Relaxed structures from a DFT study of Ga on Si's site at the Si core of the basal 30° Shockley partial in SiC (P63mc)

They can include metastable forms and reference structures, such as a clean host or a free molecule. Learned potentials proposed many of the starting structures, and made any amorphous part.

The defect in the perfect supercell (C448GaSi447, charge +1), relaxed in r2SCAN:
896
Lattice="18.6574 -20.1532 -1.5388 18.6574 20.1532 1.5388 0 0 12.3107" pbc="T T T"
Si 18.662 -20.136 -1.531
Si 17.771 -17.628 0
C 17.768 -15.733 0
Si 15.992 -15.114 -0.001
Si 21.323 -15.112 0
C 15.992 -13.225 0
C 21.323 -13.224 0
Si 14.215 -12.596 0
Si 19.546 -12.594 0
Si 24.876 -12.595 0
C 14.215 -10.701 0
C 19.546 -10.7 0
C 24.877 -10.701 0
Si 10.661 -10.079 0.001
Si 15.992 -10.077 0.001
Si 21.323 -10.077 0.001
Si 26.654 -10.078 0
C 10.661 -8.191 0.001
C 15.992 -8.189 0
C 21.323 -8.188 0
C 26.653 -8.19 -0.001
Si 7.109 -7.562 0.002
Si 12.438 -7.559 0.001
Si 17.769 -7.558 0
Si 23.1 -7.558 0
Si 28.43 -7.559 -0.001
C 7.111 -5.667 0
C 12.438 -5.664 0.001
C 17.768 -5.663 0
C 23.099 -5.663 -0.001
C 28.43 -5.664 -0.002
Si 5.331 -5.043 0.001
Si 10.661 -5.04 0
Si 15.991 -5.039 0
Si 21.322 -5.04 -0.001
Si 26.653 -5.04 -0.002
Si 31.986 -5.04 -0.004
C 5.346 -3.154 -0.003
C 10.662 -3.152 0.002
C 15.992 -3.151 0.001
C 21.322 -3.151 0
C 26.653 -3.152 -0.001
C 31.983 -3.152 -0.003
Si 3.557 -2.523 0.006
Si 8.885 -2.52 0.001
Si 14.215 -2.52 0.001
Si 19.546 -2.52 0
Si 24.876 -2.52 -0.001
Si 30.207 -2.521 -0.003
C 3.553 -0.626 0.004
C 8.884 -0.626 0.002
C 14.215 -0.626 0.001
C 19.546 -0.626 0
C 24.877 -0.626 -0.001
C 30.208 -0.626 -0.002
C 35.539 -0.627 -0.003
Si 5.328 -0.001 0.005
Si 10.661 -0.001 0.002
Si 15.992 -0.002 0.001
Si 21.323 -0.002 0
Si 26.654 -0.002 -0.001
Si 31.986 -0.001 -0.001
Si 18.665 -20.136 1.535
C 18.653 -18.247 1.548
Si 20.435 -17.627 1.54
C 15.104 -15.739 1.539
C 20.435 -15.733 1.54
Si 18.657 -15.112 1.539
C 13.327 -13.227 1.539
C 18.657 -13.224 1.539
C 23.989 -13.225 1.54
Si 16.88 -12.594 1.538
Si 22.211 -12.594 1.539
C 11.55 -10.703 1.539
C 16.88 -10.7 1.539
C 22.211 -10.7 1.539
Si 13.326 -10.078 1.54
Si 18.657 -10.077 1.539
Si 23.988 -10.077 1.539
C 7.997 -8.192 1.54
C 13.326 -8.19 1.539
C 18.657 -8.188 1.539
C 23.988 -8.189 1.538
C 29.319 -8.19 1.538
Si 9.773 -7.56 1.54
Si 15.104 -7.558 1.54
Si 20.434 -7.557 1.539
Si 25.765 -7.558 1.538
C 9.774 -5.665 1.54
C 15.103 -5.664 1.539
C 20.434 -5.663 1.538
C 25.765 -5.664 1.537
C 31.096 -5.665 1.536
Si 7.996 -5.041 1.54
Si 13.326 -5.04 1.539
Si 18.657 -5.04 1.538
Si 23.988 -5.04 1.537
Si 29.319 -5.04 1.536
C 8 -3.153 1.541
C 13.327 -3.152 1.54
C 18.657 -3.151 1.539
C 23.988 -3.152 1.538
C 29.318 -3.152 1.537
Si 6.22 -2.521 1.541
Si 11.55 -2.52 1.54
Si 16.88 -2.52 1.539
Si 22.211 -2.52 1.538
Si 27.541 -2.52 1.537
Si 32.876 -2.52 1.534
C 6.219 -0.626 1.542
C 11.549 -0.626 1.541
C 16.88 -0.626 1.54
C 22.211 -0.626 1.539
C 27.543 -0.626 1.538
C 32.874 -0.626 1.537
C 0.887 -0.52 1.538
Si 2.659 0.016 1.544
Si 7.995 -0.001 1.542
Si 13.326 -0.002 1.54
Si 18.657 -0.002 1.539
Si 23.988 -0.002 1.539
Si 29.32 -0.002 1.538
Si 34.656 -0.003 1.538
C 2.675 1.906 1.54
C 7.996 1.887 1.54
C 13.326 1.886 1.54
C 18.657 1.885 1.539
C 23.988 1.886 1.538
C 29.319 1.886 1.538
C 34.651 1.888 1.538
Si 4.446 2.528 1.541
Si 9.773 2.519 1.54
Si 15.104 2.517 1.54
Si 20.434 2.517 1.539
Si 25.765 2.517 1.538
Si 31.097 2.518 1.538
C 4.446 4.42 1.54
C 9.773 4.412 1.54
C 15.103 4.411 1.539
C 20.434 4.411 1.539
C 25.765 4.411 1.538
C 31.096 4.413 1.538
Si 7.995 5.038 1.539
Si 13.326 5.036 1.539
Si 18.657 5.035 1.538
Si 23.988 5.035 1.538
Si 29.319 5.036 1.538
C 7.996 6.926 1.539
C 13.326 6.923 1.539
C 18.657 6.922 1.539
C 23.988 6.923 1.539
C 29.319 6.924 1.539
Si 11.549 7.556 1.539
Si 16.88 7.554 1.538
Si 22.211 7.554 1.538
Si 27.542 7.555 1.539
C 11.55 9.45 1.539
C 16.881 9.448 1.538
C 22.212 9.447 1.539
C 27.542 9.449 1.539
Si 13.327 10.074 1.539
Si 18.658 10.073 1.539
Si 23.989 10.07 1.539
C 13.327 11.962 1.538
C 18.657 11.959 1.538
C 23.99 11.957 1.538
Si 15.105 12.593 1.538
Si 20.434 12.596 1.54
C 15.104 14.487 1.536
C 20.435 14.486 1.54
Si 18.651 15.115 1.525
C 18.608 16.963 1.454
Si 16.881 17.627 1.52
Si 17.768 -17.625 3.081
C 17.767 -15.732 3.081
Si 15.991 -15.113 3.077
Si 21.322 -15.113 3.078
C 15.991 -13.225 3.078
C 21.323 -13.225 3.079
Si 14.215 -12.595 3.077
Si 19.546 -12.594 3.078
Si 24.876 -12.595 3.078
C 14.215 -10.701 3.078
C 19.546 -10.7 3.078
C 24.877 -10.701 3.078
Si 10.661 -10.079 3.079
Si 15.992 -10.077 3.078
Si 21.323 -10.076 3.078
Si 26.654 -10.078 3.078
C 10.661 -8.191 3.079
C 15.992 -8.189 3.078
C 21.323 -8.188 3.078
C 26.653 -8.19 3.077
Si 7.109 -7.562 3.08
Si 12.438 -7.559 3.079
Si 17.769 -7.558 3.078
Si 23.099 -7.558 3.078
Si 28.43 -7.559 3.077
C 7.112 -5.668 3.08
C 12.438 -5.664 3.078
C 17.768 -5.663 3.078
C 23.099 -5.663 3.077
C 28.43 -5.664 3.075
Si 5.333 -5.042 3.078
Si 10.661 -5.04 3.079
Si 15.991 -5.04 3.078
Si 21.322 -5.04 3.077
Si 26.653 -5.04 3.075
Si 31.986 -5.041 3.074
C 5.351 -3.154 3.09
C 10.663 -3.152 3.08
C 15.992 -3.151 3.078
C 21.322 -3.151 3.077
C 26.653 -3.152 3.076
C 31.983 -3.152 3.075
Si 3.564 -2.525 3.074
Si 8.885 -2.52 3.08
Si 14.215 -2.52 3.078
Si 19.546 -2.52 3.077
Si 24.876 -2.52 3.076
Si 30.207 -2.52 3.074
C 3.554 -0.627 3.078
C 8.884 -0.626 3.08
C 14.215 -0.626 3.079
C 19.546 -0.626 3.078
C 24.877 -0.626 3.077
C 30.208 -0.626 3.076
C 35.541 -0.626 3.077
Si 5.329 -0.001 3.081
Si 10.661 -0.002 3.08
Si 15.992 -0.002 3.079
Si 21.323 -0.002 3.078
Si 26.654 -0.002 3.077
Si 31.987 -0.001 3.076
C 5.332 1.889 3.079
C 10.661 1.886 3.079
C 15.992 1.886 3.078
C 21.323 1.886 3.077
C 26.654 1.886 3.077
C 31.985 1.887 3.076
Si 7.108 2.519 3.08
Si 12.438 2.518 3.079
Si 17.769 2.517 3.078
Si 23.1 2.517 3.078
Si 28.431 2.518 3.077
Si 33.763 2.519 3.077
C 7.108 4.414 3.079
C 12.438 4.412 3.078
C 17.768 4.411 3.078
C 23.1 4.411 3.077
C 28.431 4.412 3.077
Si 5.331 5.04 3.078
Si 10.661 5.037 3.078
Si 15.991 5.035 3.077
Si 21.322 5.035 3.077
Si 26.653 5.035 3.077
Si 31.985 5.037 3.076
C 10.661 6.925 3.078
C 15.992 6.923 3.078
C 21.323 6.922 3.078
C 26.654 6.924 3.078
Si 8.884 7.557 3.078
Si 14.215 7.555 3.077
Si 19.546 7.554 3.077
Si 24.876 7.554 3.078
Si 30.207 7.556 3.077
C 14.215 9.449 3.077
C 19.546 9.447 3.078
C 24.877 9.448 3.078
C 8.884 9.451 3.078
Si 10.662 10.075 3.078
Si 15.993 10.073 3.078
Si 21.323 10.072 3.079
Si 26.653 10.072 3.079
C 15.992 11.961 3.076
C 21.324 11.959 3.078
Si 12.439 12.594 3.077
Si 17.77 12.596 3.078
Si 23.106 12.586 3.08
C 17.77 14.486 3.077
C 23.114 14.469 3.08
Si 15.997 15.114 3.074
Si 21.335 15.111 3.078
C 15.995 17.001 3.075
C 21.431 16.958 3.086
Ga 19.542 17.643 3.069
C 18.657 -18.264 4.617
Si 20.434 -17.633 4.618
C 15.103 -15.739 4.616
C 20.434 -15.738 4.617
Si 18.657 -15.112 4.617
C 13.327 -13.227 4.616
C 18.658 -13.224 4.617
C 23.988 -13.227 4.617
Si 16.881 -12.595 4.616
Si 22.211 -12.595 4.617
C 11.55 -10.703 4.617
C 16.88 -10.7 4.617
C 22.211 -10.7 4.617
Si 13.327 -10.078 4.617
Si 18.658 -10.076 4.617
Si 23.988 -10.077 4.617
C 7.997 -8.192 4.618
C 13.326 -8.19 4.617
C 18.657 -8.188 4.617
C 23.988 -8.189 4.616
C 29.318 -8.191 4.615
Si 9.774 -7.56 4.618
Si 15.104 -7.558 4.617
Si 20.434 -7.557 4.617
Si 25.765 -7.558 4.616
C 9.774 -5.665 4.618
C 15.103 -5.664 4.617
C 20.434 -5.663 4.616
C 25.764 -5.664 4.615
C 31.095 -5.665 4.614
Si 7.997 -5.041 4.619
Si 13.326 -5.04 4.617
Si 18.657 -5.039 4.616
Si 23.988 -5.04 4.615
Si 29.318 -5.041 4.613
C 8.003 -3.153 4.622
C 13.327 -3.152 4.618
C 18.657 -3.151 4.617
C 23.988 -3.152 4.615
C 29.318 -3.152 4.614
Si 6.226 -2.52 4.623
Si 11.55 -2.52 4.618
Si 16.88 -2.52 4.617
Si 22.211 -2.52 4.615
Si 27.541 -2.52 4.614
Si 32.867 -2.52 4.614
C 0.888 -0.626 4.616
C 6.22 -0.625 4.62
C 11.549 -0.626 4.618
C 16.88 -0.626 4.617
C 22.211 -0.626 4.616
C 27.542 -0.626 4.615
C 32.873 -0.626 4.615
Si 2.665 -0.004 4.617
Si 7.996 -0.001 4.62
Si 13.327 -0.002 4.618
Si 18.657 -0.002 4.617
Si 23.988 -0.002 4.616
Si 29.32 -0.001 4.615
Si 34.654 -0.001 4.615
C 2.665 1.887 4.617
C 7.996 1.887 4.618
C 13.326 1.886 4.617
C 18.657 1.885 4.617
C 23.988 1.886 4.616
C 29.319 1.886 4.615
C 34.65 1.889 4.617
Si 4.442 2.519 4.618
Si 9.773 2.519 4.618
Si 15.104 2.517 4.617
Si 20.434 2.517 4.617
Si 25.765 2.517 4.616
Si 31.096 2.518 4.615
C 4.442 4.414 4.617
C 9.773 4.413 4.617
C 15.103 4.411 4.617
C 20.434 4.41 4.616
C 25.765 4.411 4.616
C 31.096 4.413 4.616
Si 7.996 5.038 4.617
Si 13.326 5.036 4.616
Si 18.657 5.035 4.616
Si 23.988 5.035 4.616
Si 29.319 5.036 4.615
C 7.996 6.926 4.617
C 13.326 6.923 4.616
C 18.657 6.922 4.617
C 23.988 6.923 4.617
C 29.319 6.924 4.617
Si 11.549 7.556 4.616
Si 16.88 7.554 4.616
Si 22.211 7.553 4.616
Si 27.542 7.555 4.616
C 11.55 9.45 4.616
C 16.881 9.447 4.616
C 22.212 9.447 4.617
C 27.542 9.449 4.617
Si 13.327 10.074 4.616
Si 18.658 10.072 4.617
Si 23.989 10.07 4.619
C 13.327 11.962 4.615
C 18.657 11.959 4.617
C 23.991 11.956 4.62
Si 15.105 12.593 4.616
Si 20.436 12.594 4.619
C 15.104 14.487 4.614
C 20.436 14.484 4.618
Si 18.652 15.112 4.625
Si 16.883 17.63 4.619
C 18.611 16.959 4.711
Si 17.77 -17.633 6.156
C 17.769 -15.738 6.155
Si 15.992 -15.115 6.154
Si 21.322 -15.115 6.156
C 15.992 -13.226 6.155
C 21.323 -13.226 6.156
Si 14.215 -12.596 6.155
Si 19.546 -12.593 6.155
Si 24.876 -12.596 6.155
C 14.215 -10.701 6.156
C 19.546 -10.699 6.156
C 24.877 -10.701 6.155
Si 10.661 -10.079 6.157
Si 15.992 -10.077 6.156
Si 21.323 -10.076 6.156
Si 26.653 -10.078 6.155
C 10.662 -8.191 6.156
C 15.992 -8.189 6.156
C 21.323 -8.188 6.155
C 26.653 -8.19 6.154
Si 7.108 -7.56 6.157
Si 12.439 -7.559 6.157
Si 17.769 -7.558 6.156
Si 23.099 -7.558 6.155
Si 28.43 -7.559 6.154
C 7.108 -5.665 6.157
C 12.438 -5.664 6.156
C 17.768 -5.663 6.155
C 23.099 -5.663 6.154
C 28.429 -5.665 6.153
Si 5.33 -5.04 6.156
Si 10.661 -5.04 6.157
Si 15.991 -5.04 6.155
Si 21.322 -5.039 6.154
Si 26.652 -5.04 6.153
Si 31.982 -5.041 6.152
C 5.333 -3.152 6.159
C 10.663 -3.152 6.158
C 15.992 -3.151 6.156
C 21.322 -3.151 6.155
C 26.652 -3.152 6.153
C 31.979 -3.153 6.154
Si 3.553 -2.52 6.155
Si 8.887 -2.52 6.159
Si 14.215 -2.52 6.156
Si 19.546 -2.52 6.155
Si 24.876 -2.52 6.154
Si 30.203 -2.52 6.152
C 3.554 -0.626 6.158
C 8.885 -0.626 6.158
C 14.215 -0.626 6.157
C 19.546 -0.626 6.155
C 24.877 -0.626 6.154
C 30.207 -0.626 6.154
C 35.538 -0.626 6.155
Si 0.003 0 6.155
Si 5.33 -0.001 6.159
Si 10.662 -0.001 6.158
Si 15.992 -0.002 6.157
Si 21.323 -0.002 6.155
Si 26.654 -0.002 6.154
Si 31.985 -0.001 6.155
C 5.33 1.888 6.157
C 10.661 1.887 6.157
C 15.992 1.886 6.156
C 21.323 1.886 6.155
C 26.654 1.886 6.154
C 31.984 1.887 6.154
Si 7.107 2.519 6.157
Si 12.438 2.518 6.157
Si 17.769 2.517 6.156
Si 23.1 2.517 6.155
Si 28.43 2.518 6.154
Si 33.761 2.519 6.155
C 7.107 4.413 6.156
C 12.438 4.412 6.156
C 17.768 4.41 6.155
C 23.1 4.411 6.155
C 28.43 4.412 6.154
Si 5.33 5.038 6.156
Si 10.661 5.037 6.155
Si 15.992 5.035 6.155
Si 21.323 5.034 6.155
Si 26.653 5.035 6.154
Si 31.984 5.037 6.154
C 10.661 6.925 6.156
C 15.992 6.923 6.155
C 21.323 6.922 6.156
C 26.654 6.923 6.155
Si 8.884 7.557 6.155
Si 14.215 7.554 6.155
Si 19.546 7.553 6.155
Si 24.877 7.553 6.156
Si 30.207 7.556 6.155
C 14.214 9.448 6.155
C 19.547 9.447 6.155
C 24.877 9.447 6.157
C 8.884 9.451 6.155
Si 10.662 10.074 6.155
Si 15.992 10.07 6.155
Si 21.323 10.072 6.157
Si 26.654 10.073 6.157
C 15.99 11.957 6.155
C 21.323 11.959 6.157
Si 12.438 12.593 6.154
Si 17.768 12.586 6.16
Si 23.101 12.592 6.157
C 17.763 14.47 6.166
C 23.101 14.486 6.157
Si 15.992 15.111 6.153
Si 21.321 15.114 6.153
C 15.98 16.999 6.162
C 21.325 17.001 6.159
Si 19.536 17.629 6.159
C 18.656 -18.263 7.694
Si 20.434 -17.633 7.697
C 15.103 -15.739 7.693
C 20.434 -15.738 7.695
Si 18.657 -15.112 7.693
C 13.327 -13.227 7.694
C 18.658 -13.224 7.694
C 23.988 -13.227 7.695
Si 16.881 -12.595 7.694
Si 22.211 -12.595 7.694
C 11.55 -10.703 7.695
C 16.88 -10.7 7.694
C 22.211 -10.7 7.694
Si 13.327 -10.078 7.695
Si 18.658 -10.076 7.695
Si 23.988 -10.077 7.694
C 7.996 -8.191 7.695
C 13.326 -8.19 7.695
C 18.657 -8.188 7.694
C 23.988 -8.189 7.694
C 29.318 -8.191 7.693
Si 9.773 -7.56 7.696
Si 15.104 -7.558 7.695
Si 20.434 -7.557 7.694
Si 25.765 -7.558 7.694
C 9.773 -5.665 7.695
C 15.103 -5.664 7.695
C 20.434 -5.663 7.694
C 25.765 -5.664 7.692
C 31.093 -5.666 7.691
Si 7.995 -5.041 7.695
Si 13.326 -5.04 7.695
Si 18.657 -5.039 7.694
Si 23.988 -5.04 7.693
Si 29.317 -5.041 7.691
C 7.997 -3.152 7.697
C 13.327 -3.152 7.696
C 18.657 -3.151 7.694
C 23.988 -3.152 7.693
C 29.315 -3.152 7.691
Si 6.218 -2.52 7.696
Si 11.551 -2.52 7.695
Si 16.881 -2.52 7.694
Si 22.211 -2.52 7.693
Si 27.539 -2.52 7.691
Si 32.869 -2.521 7.69
C 0.889 -0.625 7.695
C 6.219 -0.626 7.697
C 11.55 -0.626 7.696
C 16.88 -0.626 7.695
C 22.211 -0.626 7.694
C 27.542 -0.626 7.693
C 32.872 -0.626 7.692
Si 2.665 -0.001 7.697
Si 7.996 -0.001 7.697
Si 13.327 -0.002 7.696
Si 18.657 -0.002 7.695
Si 23.988 -0.002 7.694
Si 29.319 -0.001 7.693
Si 34.651 -0.001 7.694
C 2.665 1.888 7.696
C 7.995 1.887 7.696
C 13.326 1.886 7.695
C 18.657 1.885 7.694
C 23.988 1.886 7.693
C 29.319 1.887 7.693
C 34.649 1.888 7.693
Si 4.442 2.519 7.696
Si 9.773 2.519 7.696
Si 15.104 2.517 7.695
Si 20.434 2.517 7.694
Si 25.765 2.517 7.694
Si 31.096 2.519 7.694
C 4.442 4.414 7.695
C 9.772 4.412 7.695
C 15.103 4.411 7.694
C 20.434 4.41 7.694
C 25.765 4.411 7.694
C 31.095 4.413 7.693
Si 7.995 5.037 7.694
Si 13.326 5.036 7.694
Si 18.657 5.034 7.694
Si 23.988 5.035 7.694
Si 29.319 5.036 7.693
C 7.996 6.925 7.694
C 13.326 6.923 7.694
C 18.657 6.922 7.694
C 23.988 6.923 7.694
C 29.319 6.925 7.694
Si 11.549 7.556 7.694
Si 16.88 7.553 7.694
Si 22.211 7.554 7.694
Si 27.542 7.555 7.694
C 11.549 9.45 7.694
C 16.881 9.447 7.694
C 22.212 9.448 7.695
C 27.542 9.449 7.695
Si 13.327 10.073 7.694
Si 18.659 10.069 7.696
Si 23.989 10.072 7.696
C 13.325 11.961 7.693
C 18.659 11.955 7.696
C 23.989 11.961 7.696
Si 15.103 12.591 7.694
Si 20.435 12.592 7.696
C 15.1 14.485 7.693
C 20.434 14.486 7.696
Si 18.656 15.111 7.693
C 18.657 16.999 7.71
Si 16.88 17.632 7.692
Si 17.767 -17.625 9.231
C 17.767 -15.732 9.23
Si 15.991 -15.113 9.231
Si 21.322 -15.113 9.233
C 15.991 -13.225 9.233
C 21.323 -13.225 9.233
Si 14.215 -12.595 9.233
Si 19.546 -12.594 9.233
Si 24.876 -12.595 9.232
C 14.215 -10.701 9.233
C 19.546 -10.7 9.233
C 24.877 -10.701 9.233
Si 10.661 -10.079 9.234
Si 15.992 -10.077 9.234
Si 21.323 -10.076 9.233
Si 26.653 -10.078 9.233
C 10.662 -8.191 9.234
C 15.992 -8.189 9.233
C 21.323 -8.188 9.233
C 26.653 -8.19 9.232
Si 7.108 -7.56 9.235
Si 12.438 -7.559 9.234
Si 17.769 -7.558 9.234
Si 23.1 -7.558 9.233
Si 28.43 -7.559 9.232
C 7.108 -5.665 9.234
C 12.438 -5.664 9.234
C 17.768 -5.663 9.233
C 23.099 -5.663 9.232
C 28.43 -5.665 9.231
Si 5.329 -5.041 9.235
Si 10.661 -5.04 9.233
Si 15.992 -5.04 9.233
Si 21.322 -5.04 9.232
Si 26.653 -5.04 9.231
Si 31.982 -5.041 9.228
C 5.332 -3.152 9.236
C 10.663 -3.152 9.235
C 15.992 -3.151 9.234
C 21.322 -3.151 9.233
C 26.652 -3.152 9.232
C 31.976 -3.153 9.227
Si 3.55 -2.52 9.237
Si 8.886 -2.519 9.233
Si 14.215 -2.52 9.234
Si 19.546 -2.52 9.233
Si 24.876 -2.52 9.232
Si 30.203 -2.52 9.229
C 3.553 -0.626 9.236
C 8.884 -0.626 9.235
C 14.215 -0.626 9.234
C 19.546 -0.626 9.233
C 24.877 -0.626 9.232
C 30.207 -0.626 9.231
C 35.537 -0.626 9.231
Si 0.001 0 9.237
Si 5.33 -0.001 9.237
Si 10.662 -0.001 9.236
Si 15.992 -0.002 9.234
Si 21.323 -0.002 9.233
Si 26.654 -0.002 9.232
Si 31.985 -0.001 9.232
C 5.33 1.888 9.235
C 10.661 1.886 9.234
C 15.992 1.886 9.233
C 21.323 1.886 9.233
C 26.654 1.886 9.232
C 31.984 1.887 9.231
Si 7.107 2.519 9.235
Si 12.438 2.518 9.234
Si 17.769 2.517 9.233
Si 23.1 2.517 9.233
Si 28.431 2.518 9.233
Si 33.761 2.519 9.233
C 7.107 4.413 9.234
C 12.438 4.412 9.233
C 17.768 4.411 9.233
C 23.1 4.41 9.233
C 28.43 4.412 9.232
Si 5.33 5.038 9.233
Si 10.661 5.037 9.233
Si 15.992 5.035 9.233
Si 21.323 5.034 9.232
Si 26.653 5.035 9.232
Si 31.984 5.037 9.232
C 10.661 6.925 9.233
C 15.992 6.923 9.233
C 21.323 6.922 9.233
C 26.654 6.924 9.233
Si 8.884 7.557 9.233
Si 14.215 7.554 9.233
Si 19.546 7.552 9.233
Si 24.876 7.554 9.233
Si 30.207 7.556 9.233
C 14.215 9.448 9.233
C 19.547 9.445 9.233
C 24.877 9.449 9.234
C 8.884 9.451 9.233
Si 10.661 10.074 9.233
Si 15.993 10.071 9.233
Si 21.323 10.072 9.234
Si 26.654 10.073 9.234
C 15.992 11.959 9.232
C 21.323 11.96 9.234
Si 12.437 12.593 9.232
Si 17.769 12.59 9.234
Si 23.1 12.593 9.235
C 17.767 14.483 9.232
C 23.1 14.488 9.235
Si 15.991 15.111 9.229
Si 21.321 15.113 9.234
C 15.987 16.999 9.23
C 21.324 17.001 9.236
Si 19.545 17.633 9.233
C 18.652 -18.246 10.762
Si 20.434 -17.628 10.774
C 15.104 -15.739 10.771
C 20.435 -15.733 10.772
Si 18.657 -15.112 10.77
C 13.327 -13.227 10.772
C 18.657 -13.224 10.772
C 23.989 -13.225 10.772
Si 16.88 -12.594 10.771
Si 22.211 -12.594 10.771
C 11.55 -10.703 10.772
C 16.88 -10.7 10.772
C 22.211 -10.7 10.772
Si 13.326 -10.078 10.773
Si 18.657 -10.077 10.773
Si 23.988 -10.077 10.772
C 7.997 -8.192 10.772
C 13.326 -8.19 10.772
C 18.657 -8.188 10.772
C 23.988 -8.189 10.771
C 29.318 -8.19 10.771
Si 9.773 -7.56 10.773
Si 15.104 -7.558 10.773
Si 20.434 -7.558 10.772
Si 25.765 -7.558 10.771
C 9.774 -5.665 10.773
C 15.103 -5.664 10.772
C 20.434 -5.663 10.771
C 25.765 -5.664 10.77
C 31.095 -5.665 10.769
Si 7.996 -5.041 10.772
Si 13.326 -5.04 10.772
Si 18.657 -5.039 10.771
Si 23.988 -5.04 10.77
Si 29.319 -5.04 10.769
C 8.001 -3.153 10.772
C 13.327 -3.152 10.773
C 18.657 -3.151 10.772
C 23.988 -3.152 10.771
C 29.317 -3.152 10.77
Si 6.222 -2.519 10.77
Si 11.55 -2.52 10.773
Si 16.881 -2.52 10.772
Si 22.211 -2.52 10.771
Si 27.541 -2.52 10.77
Si 32.866 -2.521 10.764
C 0.886 -0.626 10.773
C 6.219 -0.625 10.774
C 11.549 -0.626 10.774
C 16.88 -0.626 10.773
C 22.211 -0.626 10.772
C 27.542 -0.626 10.771
C 32.872 -0.626 10.769
Si 2.663 -0.003 10.779
Si 7.996 -0.001 10.775
Si 13.327 -0.002 10.774
Si 18.657 -0.002 10.773
Si 23.988 -0.002 10.772
Si 29.32 -0.002 10.771
Si 34.653 -0.001 10.773
C 2.664 1.888 10.774
C 7.996 1.887 10.773
C 13.326 1.886 10.773
C 18.657 1.885 10.772
C 23.988 1.886 10.771
C 29.319 1.886 10.771
C 34.649 1.889 10.769
Si 4.441 2.519 10.774
Si 9.773 2.519 10.773
Si 15.104 2.517 10.773
Si 20.434 2.517 10.772
Si 25.765 2.517 10.771
Si 31.096 2.518 10.771
C 4.442 4.415 10.773
C 9.773 4.412 10.772
C 15.103 4.411 10.772
C 20.434 4.41 10.772
C 25.765 4.411 10.771
C 31.096 4.413 10.771
Si 7.995 5.037 10.772
Si 13.326 5.036 10.772
Si 18.657 5.034 10.771
Si 23.988 5.035 10.771
Si 29.319 5.036 10.771
C 7.996 6.926 10.772
C 13.326 6.923 10.772
C 18.657 6.922 10.772
C 23.988 6.923 10.772
C 29.319 6.925 10.772
Si 11.549 7.556 10.771
Si 16.88 7.553 10.771
Si 22.211 7.554 10.772
Si 27.542 7.555 10.772
C 11.549 9.45 10.771
C 16.881 9.447 10.771
C 22.212 9.448 10.773
C 27.542 9.449 10.772
Si 13.327 10.073 10.772
Si 18.659 10.07 10.772
Si 23.988 10.073 10.773
C 13.325 11.961 10.77
C 18.659 11.956 10.77
C 23.988 11.961 10.773
Si 15.103 12.591 10.771
Si 20.434 12.593 10.774
C 15.1 14.485 10.768
C 20.434 14.487 10.773
Si 18.655 15.112 10.77
C 18.656 16.999 10.759
Si 16.878 17.631 10.767
C 5.331 1.889 12.312
C 10.661 1.886 12.312
C 15.992 1.886 12.311
C 21.323 1.886 12.31
C 26.654 1.886 12.31
C 31.985 1.887 12.309
Si 7.107 2.519 12.312
Si 12.438 2.518 12.312
Si 17.769 2.517 12.311
Si 23.1 2.517 12.311
Si 28.431 2.518 12.31
Si 33.763 2.519 12.31
C 7.108 4.414 12.311
C 12.438 4.412 12.311
C 17.768 4.411 12.311
C 23.1 4.411 12.31
C 28.431 4.412 12.31
Si 5.331 5.04 12.31
Si 10.661 5.037 12.311
Si 15.991 5.035 12.31
Si 21.322 5.035 12.31
Si 26.654 5.035 12.31
Si 31.985 5.037 12.31
C 10.661 6.925 12.311
C 15.992 6.923 12.311
C 21.323 6.922 12.311
C 26.654 6.923 12.311
Si 8.884 7.557 12.31
Si 14.214 7.554 12.31
Si 19.546 7.554 12.31
Si 24.877 7.554 12.31
Si 30.207 7.556 12.31
C 14.214 9.448 12.31
C 19.546 9.447 12.311
C 24.877 9.447 12.311
C 8.884 9.451 12.31
Si 10.662 10.074 12.311
Si 15.991 10.071 12.311
Si 21.323 10.073 12.312
Si 26.654 10.073 12.312
C 15.989 11.957 12.309
C 21.323 11.96 12.312
Si 12.438 12.594 12.31
Si 17.767 12.587 12.307
Si 23.1 12.593 12.313
C 17.762 14.47 12.3
C 23.1 14.487 12.312
Si 15.992 15.111 12.304
Si 21.32 15.114 12.314
C 15.974 17 12.298
C 21.321 17.001 12.314
Si 19.531 17.628 12.305
